Relaxed structures from a DFT study of a Si vacancy near the interface of Si3N4 on Si(001)

They can include metastable forms and reference structures, such as a clean host or a free molecule. Learned potentials proposed many of the starting structures, and made any amorphous part.

A periodic cell (H18N72Si162, charge -1, net moment 1 μB), relaxed in HSE06:
252
Lattice="11.5491 0 0 0 11.5491 0 0.5542 0.4135 28.1478" pbc="T T T"
N 7.013 3.589 0.035
N 6.676 10.715 0.215
N 0.049 4.681 0.356
N 4.169 0.096 0.548
H 0.496 5.556 0.595
Si 6.828 9.079 0.561
Si 9.777 0.413 0.738
N 4.206 3.944 0.687
Si 9.773 8.42 0.941
Si 9.977 4.519 1.032
Si 2.544 11.258 1.084
H 2.234 6.577 1.169
Si 5.882 3.928 1.278
Si 5.654 11.48 1.433
Si 1.627 1.885 1.532
Si 5.157 7.95 1.473
Si 3.148 3.473 2.017
Si 9.866 2.357 2.2
Si 9.84 6.422 2.364
Si 9.667 10.203 2.445
Si 6.005 6.013 2.495
Si 6.08 2.013 2.586
Si 2.224 7.031 2.591
Si 2.167 9.493 2.678
Si 5.752 9.737 2.944
Si 0.242 2.253 3.539
Si 0.239 6.317 3.723
Si 8.062 2.213 3.761
Si 7.955 6.167 3.791
Si 0.115 10 3.79
Si 4.169 2.357 3.879
Si 4.07 6.144 3.868
Si 7.861 9.954 3.955
Si 3.871 9.927 4.227
Si 0.3 4.227 4.936
Si 0.188 0.407 5.092
Si 7.986 4.184 5.1
Si 7.929 0.363 5.241
Si 0.135 8.1 5.227
Si 3.938 0.438 5.286
Si 4.099 4.238 5.268
Si 7.91 8.008 5.259
Si 4.051 7.949 5.41
Si 9.935 4.173 6.425
Si 2.102 4.172 6.5
Si 6.068 4.224 6.541
Si 9.864 0.327 6.573
Si 2.021 0.363 6.605
Si 5.955 0.381 6.565
Si 2.054 7.989 6.616
Si 9.815 8.003 6.625
Si 6.014 8.009 6.657
Si 2.064 2.289 7.935
Si 5.985 2.301 7.923
Si 9.861 2.291 7.881
Si 9.858 6.036 7.913
Si 2.075 6.051 7.933
Si 2.093 9.928 7.936
Si 5.977 9.966 7.939
Si 6.02 6.078 7.979
Si 9.834 9.932 7.963
Si 4.027 2.263 9.259
Si 7.93 2.274 9.264
Si 11.723 2.262 9.325
Si 0.194 6.031 9.327
Si 7.938 6.046 9.312
Si 4.032 6.053 9.266
Si 0.203 9.871 9.341
Si 4.035 9.895 9.283
Si 7.891 9.91 9.319
Si 4.034 0.295 10.579
Si 7.91 0.323 10.598
Si 11.741 0.288 10.621
Si 4.016 4.161 10.663
Si 7.899 4.157 10.705
Si 11.741 4.155 10.733
Si 4.029 7.946 10.671
Si 7.895 7.943 10.701
Si 11.751 7.921 10.725
Si 5.962 0.31 11.915
Si 9.817 0.214 11.961
Si 2.127 0.284 11.953
Si 5.929 4.151 12.032
Si 2.133 4.147 12.088
Si 9.816 4.139 12.081
Si 2.138 7.902 12.105
Si 5.938 7.902 12.071
Si 9.812 7.873 12.085
Si 9.822 2.132 13.277
Si 5.891 2.195 13.318
Si 9.807 9.832 13.346
Si 2.089 9.919 13.318
Si 5.99 9.936 13.26
Si 2.159 2.169 13.355
Si 5.895 5.975 13.543
Si 2.155 5.991 13.59
Si 9.81 5.987 13.575
Si 7.863 2.068 14.533
Si 11.742 2.062 14.601
Si 4.059 10.046 14.567
Si 7.868 9.778 14.67
Si 11.723 9.815 14.703
Si 4.033 2.224 14.798
Si 7.82 5.882 14.914
Si 11.771 5.956 14.974
Si 4.038 5.954 15.106
Si 7.854 11.754 15.917
Si 4.127 8.236 15.973
Si 11.656 11.748 16.019
Si 4.016 0.294 16.122
Si 7.864 3.772 16.097
Si 11.722 3.817 16.109
Si 7.771 7.898 16.143
Si 11.851 8.002 16.232
Si 3.996 3.819 16.582
H 9.626 9.811 17.132
Si 9.693 0.678 17.282
Si 9.799 3.156 17.288
Si 9.753 8.318 17.291
Si 2.367 8.66 17.409
Si 6.029 11.709 17.38
Si 2 11.771 17.408
Si 5.899 8.53 17.481
Si 6.16 3.22 17.665
Si 1.809 3.294 17.745
N 6.088 10.14 18.167
N 2.12 10.225 18.26
N 1.639 1.622 18.483
N 6.26 1.55 18.453
N 2.776 7.404 18.557
N 5.63 7.379 18.762
N 9.807 3.962 18.887
H 6.396 6.728 18.895
H 11.595 7.163 18.874
H 6.821 10.108 18.883
N 6.64 4.311 18.978
N 1.336 4.486 18.963
Si 4.171 6.793 19.448
N 11.149 9.838 19.419
Si 9.946 11.104 19.388
N 4.016 5.057 19.465
Si 1.359 7.293 19.543
Si 9.84 8.664 19.607
Si 8.221 4.017 19.682
Si 11.332 4.198 19.781
Si 1.255 10.104 19.794
Si 0.8 1.325 20.05
N 8.777 10.021 20.113
N 10.691 0.821 20.203
Si 6.399 1.657 20.219
Si 5.366 4.269 20.237
Si 2.469 4.845 20.294
H 10.071 1.59 20.428
N 7.822 2.564 20.605
N 1.636 8.686 20.565
N 5.097 2.668 20.727
N 0.517 2.877 20.672
N 1.728 6.283 20.817
H 4.007 10.213 20.849
N 1.602 11.489 20.796
N 9.306 7.694 20.96
H 6.144 8.642 20.976
N 8.387 4.981 21.098
N 4.14 7.096 21.229
N 10.944 5.003 21.29
N 5.974 0.51 21.483
Si 2.563 7.655 21.552
Si 8.358 9.146 21.583
N 5.756 5.05 21.726
H 6.492 5.74 21.698
Si 9.585 6.089 21.691
N 6.632 9.179 21.687
N 3.065 4.316 21.85
N 3.992 10.327 21.861
Si 8.314 3.511 21.994
Si 11.251 3.424 22.062
Si 4.878 1.728 22.169
Si 2.653 11.39 22.227
Si 4.25 5.623 22.298
Si 5.703 10.514 22.275
N 3.164 1.497 22.37
N 9.793 2.681 22.356
H 11.599 8.594 22.532
H 10.937 11.501 22.723
Si 2.494 3.026 22.864
N 11.29 7.806 23.089
N 0.812 2.99 23.241
N 2.391 7.918 23.15
N 8.962 9.437 23.206
N 9.216 6.346 23.4
N 8.012 3.699 23.698
N 10.832 11.428 23.731
N 8.213 0.855 23.829
N 5.44 1.951 23.82
Si 9.781 7.979 23.844
N 2.053 10.689 23.75
Si 9.115 2.308 23.881
N 4.181 5.777 24.023
Si 1.093 7.289 23.996
N 6.046 10.745 23.973
Si 9.187 10.973 24.155
N 1.347 5.668 24.302
H 4.408 7.803 24.287
Si 2.658 9.13 24.317
Si 6.586 0.788 24.437
N 3.065 3.378 24.419
Si 8.378 5.221 24.471
N 4.299 8.738 24.666
Si 0.721 11.371 24.686
H 0.6 5.191 24.802
Si 11.99 2.614 24.857
Si 2.81 5.017 24.903
N 6.993 6.08 24.918
N 10.278 2.426 25.056
Si 4.454 2.643 25.104
Si 5.465 5.439 25.117
Si 5.636 9.616 25.247
N 1.38 8.35 25.336
N 1.285 1.282 25.409
N 10.028 8.292 25.559
N 8.744 10.732 25.814
N 5.217 3.945 25.907
N 11.981 3.876 26.019
N 9.201 4.846 25.964
N 6.996 8.653 25.978
N 11.742 10.6 26.071
N 6.597 0.937 26.183
Si 11.588 8.922 26.224
N 3.908 1.514 26.273
Si 10.303 3.606 26.263
Si 8.676 9.112 26.312
Si 6.734 6.996 26.41
N 4.879 10.421 26.524
N 5.181 6.343 26.635
N 2.831 4.97 26.68
Si 2.28 1.344 26.813
Si 5.079 0.477 26.976
Si 8.053 11.882 26.995
H 4.265 9.832 27.067
Si 4.475 4.881 27.226
Si 1.456 4.167 27.352
Si 8.715 5.139 27.627
N 7.845 6.588 27.616
H 10.143 3.242 27.669
Si 12.014 10.892 27.749
N 9.176 1.261 27.76
N 2.141 11.437 27.782
N 1.788 2.579 27.962
N 8.895 9.009 28.048
N 11.642 9.125 27.989
H 7.86 3.025 28.126
H 8.306 7.356 28.083

A periodic cell (H18N72Si162, charge -2), relaxed in HSE06:
252
Lattice="11.5491 0 0 0 11.5491 0 0.5542 0.4135 28.1478" pbc="T T T"
N 7.001 3.583 0.032
N 6.679 10.714 0.224
N 0.025 4.704 0.325
N 4.171 0.091 0.544
Si 6.842 9.084 0.597
Si 9.782 0.415 0.747
N 4.192 3.976 0.662
H 0.523 5.51 0.681
Si 9.775 8.416 0.948
Si 9.97 4.516 1.029
Si 2.537 11.298 1.106
H 2.23 6.597 1.156
Si 5.84 3.909 1.26
Si 5.648 11.486 1.439
Si 5.169 7.94 1.489
Si 1.752 1.962 1.568
Si 3.048 3.782 2.066
Si 9.874 2.357 2.213
Si 9.829 6.415 2.369
Si 5.98 5.981 2.506
Si 9.666 10.202 2.452
Si 6.024 2.017 2.598
Si 2.223 7.036 2.582
Si 2.163 9.506 2.67
Si 5.735 9.74 2.953
Si 0.274 2.252 3.531
Si 8.033 2.214 3.747
Si 0.239 6.314 3.719
Si 4.045 2.344 3.807
Si 4.02 6.08 3.846
Si 7.935 6.157 3.794
Si 0.119 10.009 3.798
Si 7.851 9.955 3.956
Si 3.857 9.921 4.242
Si 0.305 4.221 4.929
Si 0.184 0.417 5.095
Si 7.979 4.174 5.106
Si 7.921 0.368 5.238
Si 0.137 8.099 5.221
Si 3.935 0.45 5.269
Si 4.098 4.19 5.258
Si 7.901 8.004 5.258
Si 4.05 7.916 5.385
Si 9.938 4.169 6.418
Si 2.107 4.167 6.5
Si 6.058 4.209 6.543
Si 9.858 0.328 6.569
Si 2.025 0.36 6.6
Si 5.944 0.377 6.559
Si 2.061 7.986 6.608
Si 9.813 8.001 6.617
Si 6.002 8.005 6.651
Si 2.06 2.284 7.933
Si 5.986 2.291 7.925
Si 9.858 2.29 7.88
Si 2.073 6.048 7.927
Si 9.855 6.033 7.907
Si 2.091 9.924 7.929
Si 5.975 9.962 7.934
Si 6.016 6.072 7.971
Si 9.829 9.93 7.958
Si 4.024 2.258 9.256
Si 7.929 2.268 9.265
Si 11.721 2.257 9.324
Si 0.192 6.029 9.321
Si 7.934 6.043 9.306
Si 4.029 6.051 9.26
Si 0.2 9.869 9.334
Si 4.032 9.891 9.278
Si 7.888 9.906 9.317
Si 4.032 0.291 10.576
Si 7.911 0.317 10.598
Si 11.738 0.283 10.619
Si 4.015 4.159 10.659
Si 7.897 4.155 10.701
Si 11.738 4.153 10.729
Si 4.028 7.942 10.667
Si 7.894 7.939 10.698
Si 11.748 7.919 10.72
Si 5.962 0.307 11.912
Si 9.817 0.21 11.962
Si 2.125 0.281 11.95
Si 5.927 4.149 12.029
Si 2.131 4.145 12.085
Si 9.814 4.137 12.079
Si 2.136 7.9 12.101
Si 5.936 7.9 12.068
Si 9.811 7.871 12.083
Si 9.821 2.13 13.274
Si 5.89 2.193 13.315
Si 9.807 9.828 13.345
Si 2.088 9.916 13.316
Si 5.99 9.933 13.258
Si 2.158 2.167 13.352
Si 5.894 5.973 13.542
Si 2.153 5.989 13.587
Si 9.809 5.984 13.573
Si 7.862 2.067 14.532
Si 11.742 2.06 14.599
Si 4.059 10.045 14.566
Si 7.868 9.776 14.669
Si 11.722 9.813 14.702
Si 4.032 2.223 14.795
Si 7.819 5.881 14.913
Si 11.771 5.955 14.973
Si 4.037 5.952 15.103
Si 7.855 11.753 15.917
Si 4.126 8.235 15.972
Si 11.655 11.747 16.018
Si 4.016 0.293 16.121
Si 7.864 3.771 16.096
Si 11.722 3.815 16.109
Si 7.772 7.897 16.143
Si 11.85 8.001 16.232
Si 3.997 3.818 16.581
H 9.625 9.81 17.133
Si 9.693 0.677 17.283
Si 9.8 3.155 17.289
Si 9.752 8.318 17.294
Si 2.366 8.66 17.407
Si 6.03 11.709 17.379
Si 2 11.771 17.407
Si 5.899 8.53 17.479
Si 6.162 3.22 17.665
Si 1.809 3.293 17.744
N 6.087 10.14 18.166
N 2.12 10.225 18.26
N 1.64 1.621 18.483
N 6.262 1.55 18.452
N 2.775 7.403 18.554
N 5.629 7.38 18.761
N 9.808 3.962 18.887
H 6.396 6.729 18.896
H 11.597 7.163 18.872
H 6.818 10.107 18.884
N 6.642 4.311 18.977
N 1.336 4.484 18.962
Si 4.171 6.793 19.447
N 11.15 9.838 19.419
Si 9.947 11.103 19.389
N 4.016 5.057 19.461
Si 1.36 7.294 19.541
Si 9.84 8.664 19.61
Si 8.223 4.017 19.685
Si 11.333 4.196 19.784
Si 1.256 10.105 19.795
Si 0.802 1.324 20.052
N 8.778 10.021 20.115
N 10.693 0.821 20.201
Si 6.401 1.657 20.22
Si 5.367 4.269 20.235
Si 2.47 4.845 20.292
H 10.075 1.586 20.442
N 7.825 2.563 20.604
N 1.638 8.686 20.561
N 5.1 2.668 20.726
N 0.519 2.875 20.672
N 1.728 6.283 20.815
H 4.012 10.229 20.845
N 1.605 11.488 20.797
N 9.306 7.693 20.96
H 6.148 8.645 20.975
N 8.392 4.979 21.1
N 4.138 7.098 21.225
N 10.947 5.001 21.291
N 5.977 0.51 21.48
Si 2.562 7.656 21.553
Si 8.362 9.147 21.589
N 5.756 5.053 21.72
H 6.496 5.739 21.699
Si 9.589 6.089 21.697
N 6.635 9.18 21.688
N 3.066 4.314 21.843
N 3.995 10.33 21.859
Si 8.321 3.507 21.995
Si 11.255 3.422 22.066
Si 4.884 1.729 22.172
Si 2.656 11.392 22.232
Si 4.249 5.624 22.294
Si 5.706 10.516 22.279
N 3.168 1.499 22.367
N 9.799 2.675 22.353
H 11.599 8.613 22.554
H 10.945 11.497 22.733
Si 2.498 3.026 22.866
N 11.29 7.81 23.088
N 2.388 7.923 23.149
N 0.817 2.987 23.242
N 8.968 9.438 23.207
N 9.226 6.344 23.403
N 8.02 3.696 23.696
N 10.839 11.427 23.741
N 8.219 0.854 23.831
N 5.447 1.952 23.818
N 2.056 10.693 23.752
Si 9.123 2.306 23.885
Si 9.785 7.98 23.853
N 4.179 5.783 24.011
Si 1.093 7.292 23.999
N 6.049 10.748 23.972
Si 9.192 10.973 24.165
N 1.345 5.668 24.293
H 4.409 7.804 24.282
Si 2.659 9.132 24.321
Si 6.592 0.79 24.444
N 3.071 3.383 24.415
Si 8.383 5.217 24.476
N 4.304 8.743 24.652
Si 0.729 11.378 24.7
H 0.603 5.195 24.808
Si 12 2.618 24.865
Si 2.811 5.024 24.901
N 6.997 6.08 24.901
N 10.287 2.433 25.055
Si 4.459 2.647 25.106
Si 5.466 5.447 25.104
Si 5.64 9.615 25.247
N 1.381 8.354 25.336
N 1.294 1.288 25.419
N 10.032 8.297 25.563
N 8.745 10.73 25.818
N 5.221 3.955 25.892
N 11.989 3.877 26.026
N 9.199 4.841 25.967
N 7.002 8.651 25.957
N 11.751 10.604 26.08
N 6.603 0.936 26.186
Si 11.593 8.927 26.235
N 3.916 1.51 26.263
Si 10.311 3.61 26.27
Si 8.675 9.11 26.321
Si 6.735 6.999 26.395
N 4.882 10.419 26.521
N 5.178 6.36 26.605
N 2.833 4.992 26.666
Si 2.29 1.36 26.832
Si 5.08 0.475 26.981
Si 8.055 11.879 27.007
H 4.303 9.822 27.094
Si 4.479 4.896 27.22
Si 1.471 4.178 27.36
Si 8.703 5.132 27.633
N 7.844 6.588 27.599
H 10.15 3.238 27.672
N 9.185 1.256 27.759
Si 12.022 10.902 27.762
N 2.142 11.453 27.793
N 1.842 2.606 27.977
N 11.643 9.13 27.995
H 7.856 3.022 28.136
H 8.281 7.349 28.097
N 8.896 9.008 28.052
